Relaxed crystal structures

Zr2AgIn (P4/mmm), relaxed in r2SCAN:
{"group": "P4/mmm", "cell": {"a": 3.143, "c": 8.43}, "sites": [["Zr", "2g", 0, 0, 0.2405], ["Ag", "1c", 0.5, 0.5, 0], ["In", "1d", 0.5, 0.5, 0.5]]}

Pd2CdIn (Fm-3m), relaxed in r2SCAN:
{"group": "Fm-3m", "cell": {"a": 6.498}, "sites": [["Pd", "8c", 0.25, 0.25, 0.25], ["Cd", "4a", 0, 0, 0], ["In", "4b", 0.5, 0.5, 0.5]]}

Pd2AgGa (I4/mmm), relaxed in r2SCAN:
{"group": "I4/mmm", "cell": {"a": 4.123, "c": 7.142}, "sites": [["Ga", "2a", 0, 0, 0], ["Ag", "2b", 0, 0, 0.5], ["Pd", "4d", 0, 0.5, 0.25]]}

Pd2AgGa (Immm), relaxed in r2SCAN:
{"group": "Immm", "cell": {"a": 4.095, "b": 7.153, "c": 12.424}, "sites": [["Pd", "4g", 0, 0.2949, 0], ["Pd", "8l", 0, 0.2217, 0.3333], ["Ag", "2b", 0, 0.5, 0.5], ["Ag", "4i", 0, 0, 0.15], ["Ga", "2c", 0.5, 0.5, 0], ["Ga", "4j", 0.5, 0, 0.3124]]}

Pd2AgGa (Cmcm), relaxed in r2SCAN:
{"group": "Cmcm", "cell": {"a": 7.104, "b": 8.467, "c": 4.043}, "sites": [["Pd", "8g", 0.2191, 0.8777, 0.25], ["Ga", "4c", 0, 0.1489, 0.25], ["Ag", "4c", 0, 0.6111, 0.25]]}

Ti2AgSi (P4/mmm), relaxed in r2SCAN:
{"group": "P4/mmm", "cell": {"a": 2.77, "c": 8.043}, "sites": [["Ti", "2g", 0, 0, 0.2771], ["Ag", "1c", 0.5, 0.5, 0], ["Si", "1d", 0.5, 0.5, 0.5]]}

Pd2AgSi (P4/mmm), relaxed in r2SCAN:
{"group": "P4/mmm", "cell": {"a": 2.906, "c": 7.027}, "sites": [["Pd", "2g", 0, 0, 0.2968], ["Ag", "1c", 0.5, 0.5, 0], ["Si", "1d", 0.5, 0.5, 0.5]]}

Pd2AgAs (P4/mmm), relaxed in r2SCAN:
{"group": "P4/mmm", "cell": {"a": 3.109, "c": 6.617}, "sites": [["Pd", "2g", 0, 0, 0.2743], ["Ag", "1c", 0.5, 0.5, 0], ["As", "1d", 0.5, 0.5, 0.5]]}

Pd2AgSi (Cmcm), relaxed in r2SCAN:
{"group": "Cmcm", "cell": {"a": 3.35, "b": 10.222, "c": 7.082}, "sites": [["Pd", "8f", 0, 0.1402, 0.0434], ["Ag", "4c", 0, 0.4619, 0.25], ["Si", "4c", 0, 0.738, 0.25]]}

Pt2AgSi (Cmcm), relaxed in r2SCAN:
{"group": "Cmcm", "cell": {"a": 3.543, "b": 10.346, "c": 6.79}, "sites": [["Pt", "8f", 0, 0.1394, 0.0342], ["Ag", "4c", 0, 0.4665, 0.25], ["Si", "4c", 0, 0.7247, 0.25]]}

Pt2AgSi (Cmcm), relaxed in r2SCAN:
{"group": "Cmcm", "cell": {"a": 3.591, "b": 10.288, "c": 6.749}, "sites": [["Pt", "8f", 0, 0.1397, 0.0339], ["Ag", "4c", 0, 0.465, 0.25], ["Si", "4c", 0, 0.722, 0.25]]}
